Relaxed point defects in CuInHgTe3 (C2221)

Each is one defect in a periodic cell, named by the atoms that it adds and removes. Nearby atoms may have rearranged, and its site needn't be the most stable one. Unless it was free, the lattice is the bulk crystal's, which may come from another functional.

One Te vacancy (Cu8Hg8In8Te23, charge +1, atomic moments summing to 0.6 μB), relaxed in r2SCAN+rVV10:
47
Lattice="9.5237 -3.1406 -6.2916 9.5237 -3.1406 6.2916 -9.5237 -9.4217 0" pbc="T T T"
Te 2.894 -7.797 -4.793
Te 0.049 -11.126 -4.67
Te 6.496 -4.571 -4.578
Hg 5.039 -12.841 -3.517
Hg 4.636 -6.257 -3.298
Cu 8.039 -9.413 -3.15
Cu 8.024 -3.058 -3.183
In 11.083 -6.308 -3.119
In 1.879 -9.711 -2.818
Te 6.489 -7.886 -1.78
Te -3.033 -11.064 -1.691
Te 6.499 -14.242 -1.632
Te 9.535 -10.793 -1.601
Te 0.086 -7.677 -1.63
Te 9.502 -4.493 -1.627
Te 12.556 -8.038 -1.47
Te 3.031 -4.824 -1.45
In -1.555 -9.305 -0.069
In 8.047 -12.547 0.011
Cu -8.091 -9.364 -0.004
Cu 10.978 -9.417 -0.004
Hg 14.284 -6.373 -0.045
Cu 1.432 -6.242 -0.03
In 7.956 -6.236 -0.01
Hg -4.829 -6.113 -0.035
In -1.572 -3.096 -0.021
Hg 4.769 -3.123 -0.047
Cu 1.151 -12.868 0.31
Hg 5.12 -9.105 0.277
Te 2.972 -7.767 1.385
Te 12.571 -4.634 1.417
Te 2.96 -1.449 1.435
Te -0.077 -11.095 1.575
Te 9.503 -8.026 1.559
Te -3.054 -7.628 1.645
Te -0.023 -4.871 1.565
Te 6.47 -4.568 1.702
Te 6.516 -10.953 1.754
Cu 8.067 -9.443 3.139
Hg 4.741 -6.332 3.072
Hg 4.665 -12.594 3.164
In 1.57 -9.45 3.157
In 11.069 -6.284 3.151
Cu 8.011 -3.117 3.156
Te 6.519 -7.965 4.574
Te 9.531 -4.495 4.703
Te 3.035 -11.095 4.868

Cu in place of one In atom (Cu9Hg8In7Te24, charge -1, atomic moments summing to 0.8 μB), relaxed in r2SCAN+rVV10:
48
Lattice="9.5237 -3.1406 -6.2916 9.5237 -3.1406 6.2916 -9.5237 -9.4217 0" pbc="T T T"
Te 3.037 -7.804 -4.852
Te 0.009 -11.176 -4.71
Te 6.494 -4.558 -4.554
Hg 4.787 -12.437 -3.266
Cu 7.989 -9.485 -3.159
Hg 4.699 -6.274 -3.191
In 11.085 -6.276 -3.157
In 1.48 -9.362 -3.079
Cu 8.011 -3.062 -3.085
Te 6.473 -14.215 -1.713
Te 6.478 -7.963 -1.715
Te -2.855 -10.928 -1.555
Te 9.537 -10.819 -1.57
Te 9.52 -4.519 -1.558
Te 3.005 -11.134 -1.471
Te 12.555 -7.979 -1.441
Te -0.13 -7.78 -1.449
Te 3.002 -4.85 -1.42
Hg 4.864 -3.087 -0.204
In 7.954 -12.559 0.008
Cu 1.434 -12.519 0.049
Cu -8.01 -9.434 0.007
Cu -1.51 -9.41 0.015
Hg 4.756 -9.447 -0.043
Cu 11.014 -9.436 0.017
Cu 1.413 -6.331 -0.015
In 7.948 -6.287 0.011
Hg 14.304 -6.262 -0.023
In -1.578 -3.119 0.002
Hg -4.668 -6.407 0.069
Te 3.006 -7.764 1.445
Te 3.071 -1.495 1.438
Te -0.134 -11.059 1.47
Te 12.545 -4.577 1.465
Te 9.506 -8.066 1.597
Te -2.856 -7.879 1.585
Te -0.032 -4.904 1.592
Te 6.478 -10.869 1.709
Te 6.48 -4.571 1.69
In 1.501 -9.5 3.101
Hg 4.74 -6.294 3.089
In 11.081 -6.292 3.147
Cu 8.062 -3.081 3.105
Hg 4.82 -12.674 3.198
Cu 8.048 -9.463 3.209
Te 6.471 -7.966 4.615
Te 9.521 -4.503 4.71
Te 3.045 -11.121 4.824

Hg in place of one Te atom (Cu8Hg9In8Te23, charge -3, atomic moments summing to 0.7 μB), relaxed in r2SCAN+rVV10:
48
Lattice="9.5237 -3.1406 -6.2916 9.5237 -3.1406 6.2916 -9.5237 -9.4217 0" pbc="T T T"
Te 3.025 -7.692 -4.976
Te -0.005 -11.134 -4.859
Te 6.548 -4.589 -4.575
In 11.182 -6.203 -3.266
Cu 7.967 -9.388 -3.192
Hg 4.806 -6.407 -3.208
Cu 8.136 -3.091 -3.18
In 1.74 -9.56 -3.115
Hg 4.533 -10.115 -2.288
Hg 2.667 -12.279 -2.184
Te 6.297 -13.953 -1.896
Te -2.953 -11.085 -1.713
Te 9.512 -10.767 -1.607
Te 6.441 -8.034 -1.58
Te 0.104 -7.649 -1.602
Te 9.614 -4.488 -1.554
Te 12.584 -7.897 -1.488
Te 3.094 -4.898 -1.41
Hg 14.524 -6.239 -0.17
In 7.884 -12.565 -0.065
Cu 10.997 -9.337 -0.069
In 7.945 -6.235 -0.067
Cu -7.956 -9.472 -0.016
In -1.486 -9.356 -0.026
In -1.52 -3.142 0.003
Hg 4.78 -3.085 -0.009
Hg -4.65 -6.333 0.07
Cu 1.546 -6.347 0.083
Cu 1.558 -12.699 0.257
Hg 3.54 -10.872 0.352
Te 3.165 -7.872 1.362
Te 3.227 -1.294 1.515
Te 0.001 -11.179 1.633
Te 6.515 -10.734 1.554
Te 9.517 -8.014 1.563
Te 0.033 -4.898 1.588
Te 12.668 -4.807 1.582
Te 6.516 -4.559 1.728
Te -3.058 -7.896 1.762
Hg 4.905 -12.479 3.054
Cu 8.078 -9.458 3.139
In 1.607 -9.352 3.149
Hg 4.721 -6.316 3.082
In 11.071 -6.376 3.239
Cu 7.939 -3.016 3.249
Te 6.53 -7.967 4.594
Te 9.53 -4.5 4.709
Te 3.085 -11.11 4.799
